Relaxed structures: P63/mmc Ta4AlC3(0001) on Fm-3m Mg2Si(111)

9 cells of Ta4AlC3(0001) on 4 of Mg2Si(111), with [2-1-10] along [10-1]; the film is strained by −4.4% and −4.4% in the plane and +3.8% along its normal. The learned potential PET-MAD placed the film on the substrate, for up to three pairs of terminations. DFT then relaxed up to 6 Å on each side of the interface, with the rest of the substrate held and the rest of the film rigid, and the same atoms of each slab alone.

The interface (9 Al, 27 C, 56 Mg, 28 Si and 36 Ta atoms), relaxed in r2SCAN+rVV10:
156
Lattice="8.9404 0 0 -4.4702 7.7426 0 0 0 50.4" pbc="T T F"
Mg 0 2.584 7.615
Mg 4.47 2.584 7.615
Mg -2.235 6.455 7.615
Mg 2.235 6.455 7.615
Si 0 0.001 8.294
Si 4.47 0.001 8.294
Si -2.235 3.872 8.294
Si 2.235 3.872 8.294
Mg 2.236 1.291 9.285
Mg 6.707 1.291 9.285
Mg 0.001 5.162 9.285
Mg 4.472 5.162 9.285
Mg 0.001 0.001 11.064
Mg 4.471 0.001 11.064
Mg -2.234 3.872 11.064
Mg 2.236 3.872 11.064
Si 2.236 1.291 11.997
Si 6.706 1.291 11.997
Si 0 5.162 11.997
Si 4.471 5.162 11.997
Mg 0 2.581 12.893
Mg 4.47 2.581 12.893
Mg -2.235 6.452 12.893
Mg 2.235 6.452 12.893
Mg 2.235 1.29 14.718
Mg 6.705 1.29 14.718
Mg 0 5.162 14.718
Mg 4.47 5.162 14.718
Si 0 2.581 15.63
Si 4.47 2.581 15.63
Si -2.235 6.452 15.63
Si 2.235 6.452 15.63
Mg 0 0 16.543
Mg 4.47 0 16.543
Mg -2.235 3.871 16.543
Mg 2.235 3.871 16.543
Mg 0 2.581 18.367
Mg 4.47 2.581 18.367
Mg -2.235 6.452 18.367
Mg 2.235 6.452 18.367
Si 0 0 19.28
Si 4.47 0 19.28
Si -2.235 3.871 19.28
Si 2.235 3.871 19.28
Mg 2.235 1.29 20.192
Mg 6.705 1.29 20.192
Mg 0 5.162 20.192
Mg 4.47 5.162 20.192
Mg 0 0 22.017
Mg 4.47 0 22.017
Mg -2.235 3.871 22.017
Mg 2.235 3.871 22.017
Si 2.235 1.29 22.93
Si 6.705 1.29 22.93
Si 0 5.162 22.93
Si 4.47 5.162 22.93
Mg 0 2.581 23.842
Mg 4.47 2.581 23.842
Mg -2.235 6.452 23.842
Mg 2.235 6.452 23.842
Mg 2.235 1.29 25.667
Mg 6.705 1.29 25.667
Mg 0 5.162 25.667
Mg 4.47 5.162 25.667
Si 2.232 6.454 26.519
Si 0.001 2.58 26.595
Si 4.469 2.582 26.593
Si -2.237 6.453 26.592
Mg 6.703 3.873 27.416
Mg 0.011 0.007 27.57
Mg 4.458 0.008 27.567
Mg 2.235 3.857 27.565
Mg 2.244 6.442 29.088
Mg -0.168 2.68 29.299
Mg 4.642 2.677 29.295
Mg -2.23 6.259 29.293
Mg 2.238 1.292 29.726
Si 0.16 0.096 30.381
Si 4.321 0.087 30.372
Si 2.234 3.695 30.368
Mg 6.705 1.072 30.46
Mg 0.184 5.271 30.465
Mg 4.291 5.269 30.47
Si 6.705 3.869 30.756
Ta 0.763 2.13 32.705
Ta 3.719 2.135 32.717
Ta -2.233 7.314 32.717
Ta 2.244 4.733 32.797
Ta 0.76 7.296 32.8
Ta 3.72 7.292 32.798
Ta 6.711 2.172 32.929
Ta -0.767 4.704 32.93
Ta 5.246 4.706 32.933
C 0.763 0.424 34.004
C 3.721 0.425 33.998
C 2.243 2.986 34.002
C 6.71 0.409 34.079
C -0.707 2.981 34.069
C 5.197 2.983 34.075
C -2.227 5.609 34.075
C 0.759 5.587 34.078
C 3.725 5.584 34.083
Ta 2.242 1.279 35.329
Ta -0.729 1.281 35.371
Ta 5.206 1.283 35.378
Ta 3.729 3.849 35.38
Ta -2.228 3.859 35.434
Ta 0.755 3.85 35.371
Ta -3.711 6.447 35.381
Ta 2.239 6.442 35.386
Ta -0.75 6.452 35.378
C 0.761 2.134 36.745
C 3.725 2.134 36.75
C -2.227 7.309 36.75
C 6.714 2.128 36.754
C -0.728 4.723 36.753
C 2.242 4.719 36.751
C 5.216 4.723 36.755
C 0.756 7.298 36.751
C 3.732 7.301 36.752
Ta 0.751 0.418 38.107
Ta 3.731 0.418 38.107
Ta 6.711 0.418 38.107
Ta -0.739 2.999 38.107
Ta 2.241 2.999 38.107
Ta 5.221 2.999 38.107
Ta -2.229 5.58 38.107
Ta 0.751 5.58 38.107
Ta 3.731 5.58 38.107
C -0.74 1.28 39.437
C 2.241 1.28 39.437
C 5.221 1.28 39.437
C -2.23 3.861 39.437
C 0.751 3.861 39.437
C 3.731 3.861 39.437
C -3.72 6.442 39.437
C -0.74 6.442 39.437
C 2.241 6.442 39.437
Ta 0.75 2.141 40.717
Ta 3.73 2.141 40.717
Ta 6.71 2.141 40.717
Ta -0.741 4.722 40.717
Ta 2.24 4.722 40.717
Ta 5.22 4.722 40.717
Ta -2.231 7.303 40.717
Ta 0.75 7.303 40.717
Ta 3.73 7.303 40.717
Al 0.749 0.412 42.961
Al 3.729 0.412 42.961
Al 6.709 0.412 42.961
Al -0.741 2.993 42.961
Al 2.239 2.993 42.961
Al 5.219 2.993 42.961
Al -2.231 5.574 42.961
Al 0.749 5.574 42.961
Al 3.729 5.574 42.961

The strained slab of P63/mmc Ta4AlC3(0001) alone (9 Al, 27 C and 36 Ta atoms), relaxed in r2SCAN+rVV10:
72
Lattice="8.9404 0 0 -4.4702 7.7426 0 0 0 24" pbc="T T F"
Ta 0.742 2.146 6.962
Ta 3.722 2.146 6.962
Ta 6.702 2.146 6.962
Ta -0.748 4.727 6.962
Ta 2.232 4.727 6.962
Ta 5.212 4.727 6.962
Ta -2.238 7.308 6.962
Ta 0.742 7.308 6.962
Ta 3.722 7.308 6.962
C 0.746 0.423 8.17
C 3.726 0.423 8.17
C 6.706 0.423 8.17
C -0.744 3.004 8.17
C 2.236 3.004 8.17
C 5.216 3.004 8.17
C -2.234 5.585 8.17
C 0.746 5.585 8.17
C 3.726 5.585 8.17
Ta 2.238 1.282 9.502
Ta 5.218 1.282 9.502
Ta 8.198 1.282 9.502
Ta 0.748 3.863 9.502
Ta 3.728 3.863 9.502
Ta 6.708 3.863 9.502
Ta -0.742 6.444 9.502
Ta 2.238 6.444 9.502
Ta 5.218 6.444 9.502
C 0.747 2.143 10.879
C 3.727 2.143 10.879
C 6.707 2.143 10.879
C -0.743 4.724 10.879
C 2.237 4.724 10.879
C 5.217 4.724 10.879
C -2.233 7.305 10.879
C 0.747 7.305 10.879
C 3.727 7.305 10.879
Ta 0.744 0.424 12.231
Ta 3.724 0.424 12.231
Ta 6.705 0.424 12.231
Ta -0.746 3.005 12.231
Ta 2.234 3.005 12.231
Ta 5.214 3.005 12.231
Ta -2.236 5.585 12.231
Ta 0.744 5.585 12.231
Ta 3.724 5.585 12.231
C 2.234 1.285 13.562
C 5.214 1.285 13.562
C 8.194 1.285 13.562
C 0.744 3.866 13.562
C 3.724 3.866 13.562
C 6.704 3.866 13.562
C -0.746 6.447 13.562
C 2.234 6.447 13.562
C 5.214 6.447 13.562
Ta 0.743 2.147 14.842
Ta 3.723 2.147 14.842
Ta 6.703 2.147 14.842
Ta -0.747 4.728 14.842
Ta 2.233 4.728 14.842
Ta 5.213 4.728 14.842
Ta -2.237 7.309 14.842
Ta 0.743 7.309 14.842
Ta 3.723 7.309 14.842
Al 0.742 0.418 17.085
Al 3.722 0.418 17.085
Al 6.702 0.418 17.085
Al -0.748 2.999 17.085
Al 2.232 2.999 17.085
Al 5.212 2.999 17.085
Al -2.238 5.58 17.085
Al 0.742 5.58 17.085
Al 3.722 5.58 17.085
